Relaxed structures from a DFT study of a vacancy of O at the 180° domain wall on (100) in polar orthorhombic (Pca21) Hf0.5Zr0.5O2

They can include metastable forms and reference structures, such as a clean host or a free molecule. Learned potentials proposed many of the starting structures, and made any amorphous part.

The defect with the wall at one place (Hf32O127Zr32, charge +2), relaxed in r2SCAN+rVV10:
191
Lattice="5.0629 5.039 0 -5.0629 5.039 0 -0.0854 -0.0874 41.9046" pbc="T T T"
Hf 0.065 4.936 0.187
Hf 0.067 9.975 0.187
O -2.875 5.785 0.584
O 2.186 5.787 0.584
O -1.263 3.439 1.255
O -1.263 8.478 1.257
O 1.253 3.595 1.366
O 1.253 8.635 1.366
O -0.517 0.812 1.925
O -0.516 5.85 1.927
Zr -2.455 4.914 2.462
Zr 2.607 4.914 2.462
Hf 0.036 2.575 2.792
Hf 0.036 7.614 2.793
O -3.137 6.664 3.23
O 1.926 6.664 3.231
O -1.201 3.953 3.857
O 3.862 3.954 3.858
O -3.753 3.94 3.995
O 1.31 3.94 3.995
O -0.626 1.577 4.52
O -0.626 6.616 4.52
Zr -2.482 2.571 5.066
Zr 2.581 2.571 5.066
Hf 0.051 4.91 5.403
Hf 0.051 9.949 5.403
O -3.17 5.885 5.884
O 1.893 5.885 5.884
O -1.207 3.542 6.462
O -1.207 8.581 6.462
O 1.31 3.544 6.623
O 1.31 8.583 6.623
O -0.63 0.874 7.145
O -0.63 5.913 7.145
Zr -2.481 4.923 7.68
Zr 2.582 4.923 7.68
Hf 0.048 2.579 8.015
Hf 0.048 7.618 8.015
O -3.174 6.645 8.518
O 1.889 6.645 8.518
O -1.208 3.947 9.082
O 3.855 3.947 9.083
O -3.755 3.954 9.244
O 1.308 3.954 9.244
O -0.63 1.583 9.777
O -0.63 6.622 9.777
Zr -2.484 2.574 10.292
Zr 2.579 2.574 10.292
Hf 0.049 4.915 10.629
Hf 0.049 9.954 10.63
O -3.169 5.888 11.142
O 1.893 5.888 11.142
O -1.21 3.555 11.708
O -1.21 8.594 11.708
O 1.306 3.539 11.856
O 1.306 8.579 11.857
O -0.615 0.868 12.423
O -0.615 5.907 12.423
Zr -2.486 4.927 12.904
Zr 2.577 4.926 12.903
Hf 0.051 2.592 13.242
Hf 0.05 7.63 13.243
O -3.14 6.68 13.744
O 1.924 6.68 13.743
O -1.221 3.935 14.34
O 3.841 3.934 14.34
O -3.771 3.987 14.449
O 1.293 3.988 14.448
O -0.526 1.639 15.1
O -0.526 6.676 15.101
Zr -2.497 2.573 15.505
Zr 2.564 2.573 15.507
Hf 0.068 4.904 15.841
Hf 0.065 9.944 15.839
O -2.875 5.756 16.259
O 2.193 5.756 16.257
O 1.207 3.347 17.019
O -1.312 3.672 17.013
O 1.209 8.389 17.023
O -1.312 8.709 17.012
O 0.179 0.736 17.749
O 0.187 5.78 17.748
Zr -2.713 4.912 18.112
Zr 2.354 4.918 18.114
Hf -0.148 2.583 18.443
Hf -0.143 7.627 18.441
O -2.117 6.711 18.899
O 2.935 6.718 18.91
O -3.934 3.997 19.597
O 1.126 3.992 19.575
O -1.395 3.956 19.69
O 3.673 3.96 19.69
O 0.481 1.638 20.269
O 0.476 6.689 20.271
Zr -2.68 2.594 20.714
Zr 2.391 2.583 20.69
Hf -0.144 4.934 21.039
Hf 4.932 4.925 21.062
O -2.01 5.889 21.591
O 3.069 5.9 21.585
O 1.136 3.572 22.156
O 1.13 8.594 22.236
O -1.392 3.55 22.305
O -1.392 8.571 22.295
O 0.539 0.873 22.888
O 0.525 5.917 22.866
Zr 2.4 4.912 23.295
Zr -2.656 4.951 23.336
Hf -0.075 2.656 23.642
Hf -0.134 7.635 23.685
O 3.177 6.615 24.24
O -1.976 6.66 24.235
O 1.156 4.01 24.787
O -1.361 3.976 24.893
O 3.662 3.961 24.876
O -3.919 3.994 24.97
O 0.544 1.712 25.464
O 0.574 6.661 25.481
Zr -2.604 2.524 25.843
Zr 2.446 2.594 25.978
Hf 4.797 5.099 26.182
Hf -0.103 4.923 26.31
O 3.017 5.856 26.827
O -1.896 5.934 26.87
O 1.127 3.515 27.422
O -1.567 3.493 27.517
O -1.158 8.59 27.518
O 0.603 0.715 27.963
O 0.622 5.947 28.051
Zr 2.441 4.857 28.668
Zr -2.626 4.972 28.657
Hf -0.138 2.522 28.969
Hf -0.225 7.464 29.059
O 3.162 6.544 29.463
O -2.015 6.626 29.516
O -3.891 3.752 29.725
O 1.123 3.893 30.015
O -1.372 3.904 30.15
O 3.671 3.882 30.224
O 0.581 1.475 30.605
O 0.546 6.537 30.72
Zr -2.697 2.556 31.249
Zr 2.36 2.568 31.357
Hf -0.166 4.872 31.648
Hf 4.84 4.949 31.643
O -1.986 5.869 32.071
O 3.045 5.886 32.086
O 1.07 8.604 32.536
O 1.069 3.515 32.664
O -1.448 3.514 32.798
O -1.446 8.592 32.843
O 0.513 0.895 33.299
O 0.51 5.902 33.332
Zr -2.713 4.897 33.908
Zr 2.346 4.911 33.959
Hf -0.19 2.563 34.275
Hf -0.197 7.581 34.254
O -2.028 6.622 34.693
O 3.048 6.626 34.709
O -3.995 3.92 35.232
O 1.07 3.933 35.286
O -1.446 3.936 35.429
O 3.619 3.921 35.449
O 0.5 1.55 35.952
O 0.493 6.597 35.957
Zr -2.719 2.565 36.546
Zr 2.348 2.558 36.555
Hf -0.184 4.904 36.888
Hf 4.874 4.904 36.882
O -2.032 5.865 37.324
O 3.028 5.869 37.321
O 1.077 3.535 37.907
O 1.076 8.582 37.892
O -1.444 3.52 38.036
O -1.443 8.562 38.044
O 0.452 0.841 38.616
O 0.456 5.882 38.618
Zr -2.689 4.902 39.16
Zr 2.375 4.902 39.162
Hf -0.211 2.569 39.49
Hf -0.212 7.608 39.491
O -2.172 6.711 39.909
O 2.892 6.712 39.91
O -3.903 3.847 40.536
O 1.161 3.85 40.54
O -1.357 4.068 40.634
O 3.706 4.068 40.638
O 0.116 1.655 41.275
O 0.111 6.695 41.276
Zr -2.684 2.522 41.769
Zr 2.379 2.522 41.769

The defect with the wall at one place (Hf32O127Zr32, charge +2), relaxed in r2SCAN+rVV10:
191
Lattice="5.0629 5.039 0 -5.0629 5.039 0 -0.0854 -0.0874 41.9046" pbc="T T T"
Hf -4.904 4.928 0.123
Hf 0.156 4.927 0.123
O -2.754 5.776 0.59
O 2.301 5.776 0.587
O -1.181 3.409 1.249
O -1.18 8.446 1.258
O 1.337 3.581 1.359
O 1.339 8.628 1.369
O -0.412 0.778 1.927
O -0.407 5.82 1.931
Zr -2.353 4.89 2.399
Zr 2.707 4.891 2.395
Hf 0.123 2.553 2.727
Hf 0.129 7.598 2.733
O -3.049 6.628 3.247
O 2.023 6.639 3.24
O -1.108 3.916 3.842
O -1.106 8.966 3.861
O -3.655 3.91 4.031
O 1.405 3.922 3.984
O -0.53 1.549 4.531
O -0.542 6.59 4.516
Zr -2.384 2.524 5.012
Zr -2.388 7.58 4.992
Hf 0.137 4.884 5.325
Hf 0.138 9.914 5.371
O -3.094 5.884 5.927
O 1.963 5.858 5.89
O -1.117 3.533 6.435
O -1.112 8.539 6.475
O 1.405 3.493 6.608
O 1.402 8.582 6.72
O -0.581 0.842 7.148
O -0.556 5.888 7.141
Zr -2.364 4.927 7.635
Zr 2.651 4.869 7.62
Hf 0.117 2.567 7.921
Hf 0.116 7.584 8.021
O 1.926 6.558 8.512
O -3.184 6.529 8.63
O -1.162 3.867 9.047
O 3.876 3.89 9.117
O 1.352 3.886 9.251
O -3.745 3.76 9.509
O -0.579 1.545 9.7
O -0.688 6.511 9.743
Zr -2.353 2.411 10.226
Zr -2.443 7.538 10.289
Hf 0.033 4.838 10.601
Hf -5.014 4.959 10.604
O 1.817 5.906 11.16
O -3.216 5.717 11.301
O -1.386 3.571 11.745
O -0.958 8.533 11.743
O 1.327 3.505 11.845
O -0.746 0.931 12.317
O -0.562 5.908 12.359
Zr 2.545 4.94 12.954
Zr -2.298 5.157 13.136
Hf -0.022 2.592 13.269
Hf -0.019 7.582 13.411
O 1.83 6.689 13.724
O -3.253 6.756 13.78
O -3.795 3.987 14.329
O -1.22 3.919 14.386
O 3.795 3.943 14.364
O 1.251 4.019 14.474
O -0.841 6.508 14.89
O -0.695 1.561 14.956
Zr -2.512 2.583 15.59
Zr 2.473 2.648 15.626
Hf 0.006 9.98 15.914
Hf 0.001 4.905 15.96
O -3.228 5.901 16.344
O 1.827 5.914 16.354
O -1.251 8.593 16.942
O -1.25 3.54 16.965
O 1.251 3.58 17.118
O 1.262 8.598 17.053
O -0.679 0.899 17.592
O -0.695 5.957 17.585
Zr -2.534 4.935 18.212
Zr 2.547 4.947 18.233
Hf 0.007 7.634 18.544
Hf 0 2.583 18.571
O -3.216 6.661 18.981
O 1.851 6.67 18.978
O -1.248 3.976 19.567
O 3.818 3.969 19.564
O -3.798 3.962 19.712
O 1.27 3.955 19.731
O -0.684 1.578 20.233
O -0.667 6.627 20.225
Zr -2.524 2.598 20.843
Zr 2.548 2.589 20.841
Hf -5.045 4.933 21.174
Hf 0.019 4.937 21.171
O -3.203 5.9 21.609
O 1.861 5.904 21.61
O -1.235 3.556 22.187
O -1.234 8.596 22.188
O 1.278 8.604 22.349
O 1.28 3.566 22.353
O -0.655 0.896 22.869
O -0.659 5.938 22.867
Zr -2.506 4.932 23.458
Zr 2.556 4.931 23.457
Hf 0.034 2.589 23.79
Hf 0.032 7.627 23.792
O -3.182 6.664 24.236
O 1.879 6.664 24.236
O -1.223 3.961 24.813
O 3.839 3.961 24.814
O -3.772 3.961 24.969
O 1.291 3.96 24.97
O -0.627 1.596 25.518
O -0.627 6.634 25.517
Zr -2.493 2.588 26.072
Zr 2.569 2.588 26.072
Hf -5.015 4.927 26.406
Hf 0.048 4.926 26.406
O -3.14 5.867 26.842
O 1.923 5.867 26.842
O -1.222 3.573 27.443
O -1.223 8.612 27.443
O 1.291 3.532 27.564
O 1.291 8.57 27.564
O -0.523 0.839 28.201
O -0.524 5.878 28.201
Zr -2.496 4.934 28.676
Zr 2.567 4.934 28.676
Hf 0.083 2.603 29.003
Hf 0.083 7.642 29.003
O -2.874 6.792 29.36
O 2.189 6.792 29.36
O -1.306 3.828 30.117
O 3.757 3.828 30.117
O -3.852 4.155 30.133
O 1.211 4.155 30.133
O 0.19 1.72 30.854
O 0.19 6.759 30.854
Zr -2.693 2.579 31.279
Zr 2.37 2.579 31.279
Hf -0.138 4.916 31.604
Hf 4.925 4.916 31.604
O -2.109 5.817 31.997
O 2.954 5.817 31.997
O 1.136 3.501 32.69
O 1.136 8.54 32.69
O -1.382 3.548 32.803
O -1.382 8.587 32.803
O 0.501 0.823 33.367
O 0.501 5.862 33.367
Zr -2.668 4.901 33.873
Zr 2.394 4.901 33.873
Hf -0.126 2.566 34.208
Hf -0.126 7.605 34.208
O -1.988 6.64 34.676
O 3.075 6.64 34.676
O -3.923 3.931 35.286
O 1.14 3.931 35.286
O -1.376 3.935 35.428
O 3.686 3.935 35.428
O 0.549 1.571 35.973
O 0.549 6.61 35.973
Zr -2.646 2.552 36.48
Zr 2.417 2.552 36.48
Hf -0.104 4.889 36.823
Hf -0.104 9.929 36.824
O -1.957 5.859 37.32
O 3.105 5.859 37.321
O 1.16 3.53 37.905
O 1.16 8.569 37.906
O -1.361 3.503 38.029
O -1.361 8.543 38.029
O 0.541 0.823 38.623
O 0.541 5.862 38.624
Zr -2.604 4.892 39.087
Zr 2.459 4.892 39.088
Hf -0.114 2.561 39.429
Hf -0.116 7.599 39.429
O -2.063 6.689 39.914
O 3.001 6.688 39.916
O -3.816 3.846 40.533
O 1.247 3.846 40.532
O -1.275 4.047 40.632
O 3.788 4.047 40.636
O 0.249 1.649 41.269
O 0.243 6.691 41.271
Zr -2.6 2.514 41.697
Zr 2.465 2.514 41.698

The defect with the wall at one place (Hf32O127Zr32, charge +2), relaxed in r2SCAN+rVV10:
191
Lattice="5.0629 5.039 0 -5.0629 5.039 0 -0.0854 -0.0874 41.9046" pbc="T T T"
Hf 0.084 4.945 0.166
Hf 0.085 9.984 0.166
O -2.847 5.794 0.586
O 2.216 5.795 0.586
O -1.248 3.442 1.257
O -1.248 8.481 1.257
O 1.269 3.605 1.365
O 1.269 8.644 1.365
O -0.492 0.813 1.929
O -0.492 5.852 1.929
Zr -2.434 4.92 2.439
Zr 2.629 4.92 2.439
Hf 0.054 2.583 2.77
Hf 0.054 7.622 2.771
O -3.117 6.67 3.235
O 1.946 6.67 3.235
O -1.182 3.957 3.856
O 3.881 3.958 3.856
O -3.733 3.949 3.994
O 1.329 3.949 3.994
O -0.605 1.585 4.524
O -0.605 6.624 4.524
Zr -2.463 2.575 5.041
Zr -2.463 7.614 5.041
Hf 0.069 4.914 5.381
Hf 0.069 9.953 5.381
O -3.152 5.892 5.889
O 1.911 5.892 5.889
O -1.189 3.55 6.46
O -1.189 8.589 6.461
O 1.329 3.545 6.62
O 1.329 8.584 6.621
O -0.611 0.877 7.15
O -0.611 5.916 7.15
Zr -2.463 4.929 7.656
Zr 2.6 4.929 7.655
Hf 0.064 2.586 7.993
Hf 0.064 7.625 7.994
O -3.158 6.648 8.523
O 1.906 6.648 8.522
O -1.191 3.949 9.081
O 3.872 3.95 9.082
O -3.738 3.962 9.243
O 1.325 3.963 9.24
O -0.613 1.59 9.782
O -0.612 6.629 9.781
Zr -2.467 2.575 10.268
Zr -2.468 7.617 10.269
Hf 0.064 4.918 10.608
Hf 0.064 9.958 10.609
O -3.153 5.893 11.148
O 1.905 5.894 11.147
O -1.195 3.56 11.707
O -1.194 8.6 11.707
O 1.32 3.536 11.854
O 1.325 8.584 11.858
O -0.599 0.871 12.429
O -0.603 5.911 12.427
Zr -2.469 4.928 12.88
Zr 2.591 4.933 12.884
Hf 0.06 2.598 13.223
Hf 0.068 7.638 13.22
O 1.943 6.684 13.749
O -3.141 6.671 13.753
O -1.211 3.928 14.335
O 3.861 3.945 14.339
O 1.304 3.994 14.442
O -3.753 3.982 14.474
O -0.523 1.629 15.129
O -0.516 6.69 15.083
Zr -2.491 2.569 15.506
Zr -2.473 7.614 15.465
Hf -4.962 4.912 15.845
Hf 0.047 4.913 15.81
O -2.825 5.754 16.268
O 2.14 5.776 16.278
O 1.232 3.359 16.995
O -1.301 3.65 16.993
O -1.294 8.723 16.995
O 1.228 8.386 17.108
O 0.079 5.778 17.734
O 0.253 0.724 17.792
Zr -2.683 4.931 18.125
Zr 2.354 4.87 18.077
Hf -0.094 2.619 18.401
Hf -0.168 7.613 18.448
O -2.173 6.737 18.927
O 3.016 6.674 18.879
O 3.663 3.939 19.641
O -1.365 3.957 19.636
O 1.146 4.036 19.566
O -3.899 4.042 19.804
O 0.52 6.691 20.243
O 0.416 1.768 20.272
Zr 2.446 7.555 20.582
Zr 2.406 2.606 20.744
Hf 4.796 5.084 20.953
Hf -0.128 4.923 21.062
O 2.973 5.835 21.546
O -1.934 5.932 21.592
O 1.107 3.523 22.187
O -1.577 3.499 22.266
O -1.188 8.593 22.283
O 0.586 0.717 22.731
O 0.588 5.95 22.804
Zr 2.418 4.864 23.419
Zr -2.639 4.971 23.404
Hf -0.154 2.528 23.722
Hf -0.242 7.472 23.817
O 3.14 6.554 24.203
O -2.033 6.627 24.262
O 1.155 8.805 24.488
O 1.107 3.901 24.771
O -1.388 3.907 24.902
O 3.652 3.886 24.978
O 0.559 1.487 25.363
O 0.534 6.543 25.472
Zr 2.354 7.599 26.002
Zr 2.344 2.57 26.109
Hf -0.178 4.875 26.399
Hf 4.832 4.948 26.392
O -1.997 5.873 26.82
O 3.038 5.89 26.834
O 1.059 8.603 27.291
O 1.058 3.518 27.417
O -1.458 3.521 27.552
O -1.457 8.596 27.596
O 0.508 0.896 28.046
O 0.505 5.905 28.078
Zr -2.722 4.901 28.661
Zr 2.337 4.914 28.71
Hf -0.196 2.564 29.025
Hf -0.202 7.584 29.003
O -2.027 6.62 29.446
O 3.048 6.625 29.461
O -4.002 3.923 29.983
O 1.063 3.935 30.036
O -1.453 3.932 30.189
O 3.611 3.918 30.208
O 0.507 1.546 30.689
O 0.5 6.593 30.694
Zr 2.345 2.557 31.309
Zr 2.34 7.602 31.302
Hf -0.188 4.907 31.635
Hf 4.87 4.907 31.629
O -2.019 5.878 32.08
O 3.042 5.881 32.078
O 1.069 8.579 32.639
O 1.071 3.533 32.654
O -1.445 3.538 32.818
O -1.444 8.58 32.825
O 0.503 0.875 33.323
O 0.506 5.915 33.324
Zr -2.712 4.912 33.919
Zr 2.353 4.912 33.921
Hf -0.181 2.566 34.25
Hf -0.183 7.605 34.249
O -2.017 6.635 34.704
O 3.046 6.636 34.705
O -3.984 3.937 35.273
O 1.08 3.939 35.278
O -1.434 3.941 35.439
O 3.629 3.94 35.442
O 0.507 1.566 35.962
O 0.506 6.606 35.963
Zr -2.704 2.567 36.531
Zr 2.359 2.567 36.532
Hf -0.169 4.907 36.867
Hf 4.893 4.908 36.867
O -2.016 5.875 37.328
O 3.047 5.875 37.328
O 1.093 3.545 37.907
O 1.093 8.585 37.905
O -1.427 3.526 38.039
O -1.427 8.565 38.041
O 0.474 0.846 38.622
O 0.474 5.885 38.622
Zr -2.671 4.91 39.138
Zr 2.392 4.91 39.139
Hf -0.19 2.577 39.471
Hf -0.19 7.616 39.471
O -2.145 6.715 39.915
O 2.918 6.715 39.915
O -3.886 3.86 40.538
O 1.177 3.86 40.538
O -1.341 4.072 40.638
O 3.722 4.072 40.638
O 0.149 1.666 41.276
O 0.149 6.705 41.276
Zr -2.668 2.532 41.745
Zr 2.395 2.532 41.745

The defect with the wall at one place (Hf32O127Zr32, charge +2), relaxed in r2SCAN+rVV10:
191
Lattice="5.0629 5.039 0 -5.0629 5.039 0 -0.0854 -0.0874 41.9046" pbc="T T T"
Hf 0.086 4.948 0.167
Hf 0.086 9.987 0.167
O -2.845 5.798 0.585
O 2.217 5.799 0.585
O -1.245 3.448 1.256
O -1.245 8.487 1.256
O 1.272 3.61 1.364
O 1.272 8.649 1.364
O -0.489 0.819 1.928
O -0.489 5.858 1.928
Zr -2.431 4.927 2.439
Zr 2.631 4.927 2.439
Hf 0.058 2.588 2.77
Hf 0.058 7.628 2.77
O -3.113 6.677 3.233
O 1.95 6.677 3.233
O -1.177 3.965 3.854
O 3.885 3.966 3.854
O -3.729 3.956 3.992
O 1.334 3.956 3.992
O -0.602 1.593 4.521
O -0.602 6.632 4.521
Zr -2.458 2.584 5.041
Zr -2.458 7.623 5.04
Hf 0.074 4.923 5.379
Hf 0.074 9.962 5.379
O -3.148 5.902 5.886
O 1.915 5.902 5.886
O -1.183 3.56 6.457
O -1.183 8.599 6.457
O 1.335 3.556 6.618
O 1.335 8.596 6.619
O -0.607 0.888 7.144
O -0.607 5.928 7.144
Zr -2.457 4.941 7.654
Zr 2.606 4.941 7.654
Hf 0.07 2.597 7.99
Hf 0.07 7.635 7.99
O -3.155 6.658 8.521
O 1.909 6.658 8.52
O -1.183 3.962 9.075
O 3.88 3.963 9.075
O -3.729 3.972 9.243
O 1.333 3.974 9.24
O -0.612 1.6 9.77
O -0.612 6.639 9.769
Zr -2.459 2.59 10.266
Zr 2.603 2.591 10.267
Hf -4.994 4.933 10.604
Hf 0.069 4.933 10.603
O -3.157 5.915 11.148
O 1.903 5.917 11.149
O -1.187 3.578 11.698
O -1.185 8.615 11.699
O 1.331 3.558 11.859
O 1.332 8.603 11.868
O -0.61 0.898 12.399
O -0.611 5.939 12.402
Zr -2.462 4.952 12.88
Zr 2.6 4.952 12.88
Hf 0.063 2.61 13.215
Hf 0.071 7.649 13.222
O -3.165 6.663 13.776
O 1.917 6.677 13.772
O -1.192 3.966 14.321
O 3.879 3.972 14.321
O -3.727 3.982 14.5
O 1.318 3.995 14.466
O -0.609 1.624 15.049
O -0.602 6.654 15.04
Zr -2.462 2.598 15.503
Zr 2.6 2.602 15.484
Hf -4.983 4.947 15.845
Hf 0.055 4.933 15.821
O -3.116 5.925 16.406
O 1.892 5.896 16.367
O -1.206 3.624 16.947
O -1.186 8.624 16.941
O 1.321 3.531 17.053
O 1.323 8.637 17.135
O -0.515 0.841 17.699
O -0.586 5.946 17.758
Zr 2.602 4.908 18.054
Zr -2.51 5.002 18.167
Hf 0.02 2.672 18.417
Hf 0.159 7.63 18.47
O 2.24 6.821 18.757
O -3.125 6.723 19.085
O -1.283 3.982 19.578
O 1.24 4.131 19.624
O -1.272 8.796 19.569
O -3.797 4.121 19.916
O -0.462 1.782 20.265
O 0.371 6.779 20.415
Zr -2.516 2.446 20.61
Zr 2.479 2.661 20.787
Hf 4.798 5.011 20.992
Hf -0.073 4.94 21.072
O 2.782 5.635 21.515
O -1.954 5.929 21.562
O 1.134 3.413 22.186
O -1.536 3.504 22.282
O -1.148 8.588 22.308
O 0.598 0.741 22.671
O 0.509 5.812 22.911
Zr 2.403 4.834 23.448
Zr -2.62 4.963 23.374
Hf -0.148 2.522 23.723
Hf -0.239 7.431 23.829
O 3.141 6.533 24.176
O -2.05 6.619 24.263
O 1.177 8.768 24.416
O 1.108 3.869 24.796
O -1.387 3.895 24.909
O 3.666 3.856 24.993
O 0.556 1.453 25.355
O 0.538 6.538 25.497
Zr 2.351 7.599 25.994
Zr 2.343 2.549 26.12
Hf -0.179 4.859 26.409
Hf 4.814 4.948 26.406
O -1.994 5.86 26.829
O 3.024 5.886 26.833
O 1.058 8.603 27.276
O 1.054 3.503 27.427
O -1.463 3.508 27.557
O -1.465 8.59 27.609
O 0.504 0.891 28.053
O 0.497 5.891 28.091
Zr -2.726 4.89 28.666
Zr 2.329 4.906 28.72
Hf -0.2 2.557 29.033
Hf -0.211 7.571 29.01
O -2.034 6.61 29.452
O 3.044 6.615 29.466
O -4.009 3.912 29.981
O 1.057 3.928 30.045
O -1.459 3.925 30.193
O 3.605 3.908 30.216
O 0.502 1.538 30.695
O 0.494 6.586 30.7
Zr 2.34 2.55 31.318
Zr 2.335 7.595 31.307
Hf -0.193 4.9 31.643
Hf 4.865 4.9 31.634
O -2.023 5.871 32.085
O 3.036 5.875 32.081
O 1.064 8.574 32.642
O 1.066 3.526 32.66
O -1.45 3.532 32.822
O -1.449 8.575 32.83
O 0.498 0.87 33.327
O 0.502 5.91 33.329
Zr -2.715 4.908 33.924
Zr 2.35 4.908 33.928
Hf -0.184 2.562 34.255
Hf -0.186 7.6 34.255
O -2.021 6.632 34.707
O 3.043 6.632 34.708
O -3.987 3.934 35.276
O 1.077 3.936 35.282
O -1.437 3.938 35.441
O 3.626 3.936 35.445
O 0.505 1.563 35.964
O 0.503 6.604 35.965
Zr -2.706 2.565 36.535
Zr 2.357 2.565 36.537
Hf -0.171 4.905 36.871
Hf 4.891 4.906 36.871
O -2.018 5.873 37.329
O 3.045 5.873 37.329
O 1.092 3.544 37.91
O 1.092 8.584 37.907
O -1.429 3.525 38.041
O -1.429 8.564 38.042
O 0.472 0.846 38.623
O 0.472 5.885 38.624
Zr -2.671 4.911 39.141
Zr 2.392 4.911 39.142
Hf -0.19 2.577 39.474
Hf -0.19 7.616 39.474
O -2.147 6.717 39.914
O 2.916 6.717 39.914
O -3.885 3.861 40.539
O 1.178 3.861 40.54
O -1.34 4.074 40.637
O 3.723 4.074 40.638
O 0.146 1.669 41.277
O 0.145 6.708 41.278
Zr -2.665 2.536 41.747
Zr 2.398 2.536 41.747

The defect with the wall at one place (Hf32O127Zr32, charge +2), relaxed in r2SCAN+rVV10:
191
Lattice="5.0629 5.039 0 -5.0629 5.039 0 -0.0854 -0.0874 41.9046" pbc="T T T"
Hf 0.089 4.944 0.164
Hf 0.089 9.983 0.164
O -2.84 5.795 0.58
O 2.222 5.795 0.58
O -1.24 3.447 1.253
O -1.24 8.485 1.253
O 1.277 3.608 1.36
O 1.278 8.647 1.36
O -0.484 0.817 1.925
O -0.483 5.856 1.925
Zr -2.427 4.927 2.433
Zr 2.636 4.927 2.433
Hf 0.062 2.588 2.764
Hf 0.062 7.627 2.764
O -3.107 6.678 3.227
O 1.956 6.678 3.227
O -1.172 3.967 3.848
O 3.891 3.967 3.849
O -3.724 3.958 3.985
O 1.339 3.958 3.984
O -0.597 1.596 4.515
O -0.597 6.635 4.515
Zr -2.452 2.587 5.032
Zr -2.452 7.626 5.032
Hf 0.079 4.925 5.37
Hf 0.079 9.964 5.37
O -3.143 5.905 5.878
O 1.92 5.905 5.878
O -1.178 3.564 6.449
O -1.178 8.602 6.45
O 1.341 3.56 6.608
O 1.341 8.6 6.61
O -0.601 0.892 7.135
O -0.601 5.931 7.135
Zr -2.451 4.947 7.643
Zr 2.612 4.946 7.643
Hf 0.075 2.602 7.978
Hf 0.075 7.64 7.979
O -3.15 6.663 8.511
O 1.915 6.664 8.51
O -1.177 3.97 9.063
O 3.886 3.971 9.066
O -3.723 3.978 9.233
O 1.34 3.981 9.228
O -0.608 1.608 9.758
O -0.608 6.648 9.756
Zr -2.452 2.599 10.254
Zr 2.609 2.599 10.254
Hf -4.987 4.942 10.589
Hf 0.073 4.942 10.587
O -3.154 5.926 11.137
O 1.903 5.93 11.137
O -1.181 3.588 11.682
O -1.179 8.625 11.687
O 1.337 3.569 11.845
O 1.34 8.619 11.865
O -0.612 0.91 12.378
O -0.61 5.951 12.381
Zr -2.455 4.966 12.871
Zr 2.605 4.966 12.861
Hf 0.065 2.615 13.195
Hf 0.074 7.661 13.207
O -3.168 6.673 13.759
O 1.91 6.68 13.764
O -1.186 3.972 14.296
O 3.884 3.99 14.309
O 1.333 4.005 14.45
O -3.73 3.984 14.522
O -0.619 1.622 15.019
O -0.627 6.659 14.992
Zr -2.456 2.6 15.496
Zr 2.604 2.625 15.459
Hf 0.061 4.955 15.783
Hf -5.003 4.958 15.852
O 1.875 5.94 16.377
O -3.172 5.966 16.385
O -1.189 3.626 16.909
O -1.192 8.632 16.934
O 1.327 3.556 17.05
O 1.332 8.68 17.213
O -0.616 5.967 17.618
O -0.627 0.908 17.674
Zr 2.547 4.927 18.082
Zr -2.444 5.043 18.081
Hf 0.048 2.671 18.406
Hf 0.061 7.649 18.486
O 1.961 6.706 18.942
O -3.157 6.677 19.065
O -1.345 3.927 19.526
O 3.756 3.894 19.541
O 1.192 4.091 19.673
O -3.877 3.9 20.176
O -0.403 6.663 20.235
O -0.448 1.773 20.257
Zr -2.424 2.455 20.652
Zr 2.572 2.58 20.767
Hf -0.188 4.878 21.092
Hf 4.795 5.009 21.06
O 2.786 5.659 21.545
O -2.202 5.798 21.648
O 1.176 3.369 22.221
O -1.491 3.51 22.315
O -1.155 8.554 22.314
O 0.477 0.712 22.795
O 0.493 5.898 22.793
Zr 2.379 4.816 23.444
Zr -2.68 4.95 23.456
Hf -0.151 2.506 23.748
Hf -0.256 7.434 23.868
O 3.085 6.542 24.188
O -2.059 6.607 24.29
O 1.109 8.792 24.543
O 1.075 3.884 24.809
O -1.42 3.878 24.939
O 3.625 3.854 24.997
O 0.542 1.461 25.403
O 0.526 6.5 25.491
Zr 2.348 7.561 26.025
Zr 2.325 2.54 26.141
Hf -0.197 4.836 26.428
Hf 4.829 4.905 26.408
O -2.011 5.846 26.845
O 3.032 5.855 26.846
O 1.05 8.563 27.319
O 1.044 3.487 27.447
O -1.471 3.49 27.577
O -1.468 8.565 27.614
O 0.494 0.859 28.068
O 0.495 5.876 28.096
Zr -2.732 4.875 28.684
Zr 2.33 4.889 28.728
Hf -0.203 2.533 29.045
Hf -0.207 7.558 29.021
O -2.036 6.595 29.462
O 3.037 6.6 29.477
O -4.01 3.898 30.005
O 1.056 3.911 30.054
O -1.459 3.906 30.206
O 3.605 3.895 30.221
O 0.502 1.522 30.705
O 0.494 6.57 30.709
Zr 2.34 2.536 31.325
Zr 2.334 7.579 31.319
Hf -0.193 4.883 31.649
Hf 4.866 4.883 31.644
O -2.024 5.855 32.091
O 3.037 5.859 32.089
O 1.067 3.512 32.668
O 1.065 8.558 32.655
O -1.45 3.518 32.83
O -1.449 8.559 32.836
O 0.498 0.856 33.334
O 0.502 5.896 33.335
Zr -2.713 4.897 33.93
Zr 2.351 4.896 33.932
Hf -0.183 2.55 34.26
Hf -0.184 7.588 34.26
O -2.02 6.621 34.712
O 3.043 6.622 34.712
O -3.986 3.923 35.283
O 1.078 3.925 35.287
O -1.435 3.927 35.446
O 3.628 3.926 35.448
O 0.507 1.554 35.969
O 0.506 6.594 35.97
Zr -2.704 2.556 36.538
Zr 2.359 2.556 36.539
Hf -0.169 4.895 36.873
Hf 4.894 4.896 36.873
O -2.016 5.863 37.331
O 3.047 5.863 37.331
O 1.095 3.536 37.912
O 1.095 8.576 37.91
O -1.426 3.516 38.042
O -1.426 8.556 38.043
O 0.474 0.838 38.625
O 0.474 5.876 38.626
Zr -2.669 4.905 39.141
Zr 2.394 4.905 39.141
Hf -0.187 2.57 39.473
Hf -0.187 7.609 39.473
O -2.145 6.712 39.913
O 2.918 6.712 39.913
O -3.882 3.856 40.538
O 1.181 3.856 40.539
O -1.337 4.069 40.636
O 3.726 4.069 40.636
O 0.147 1.666 41.278
O 0.147 6.705 41.278
Zr -2.66 2.533 41.744
Zr 2.403 2.533 41.744
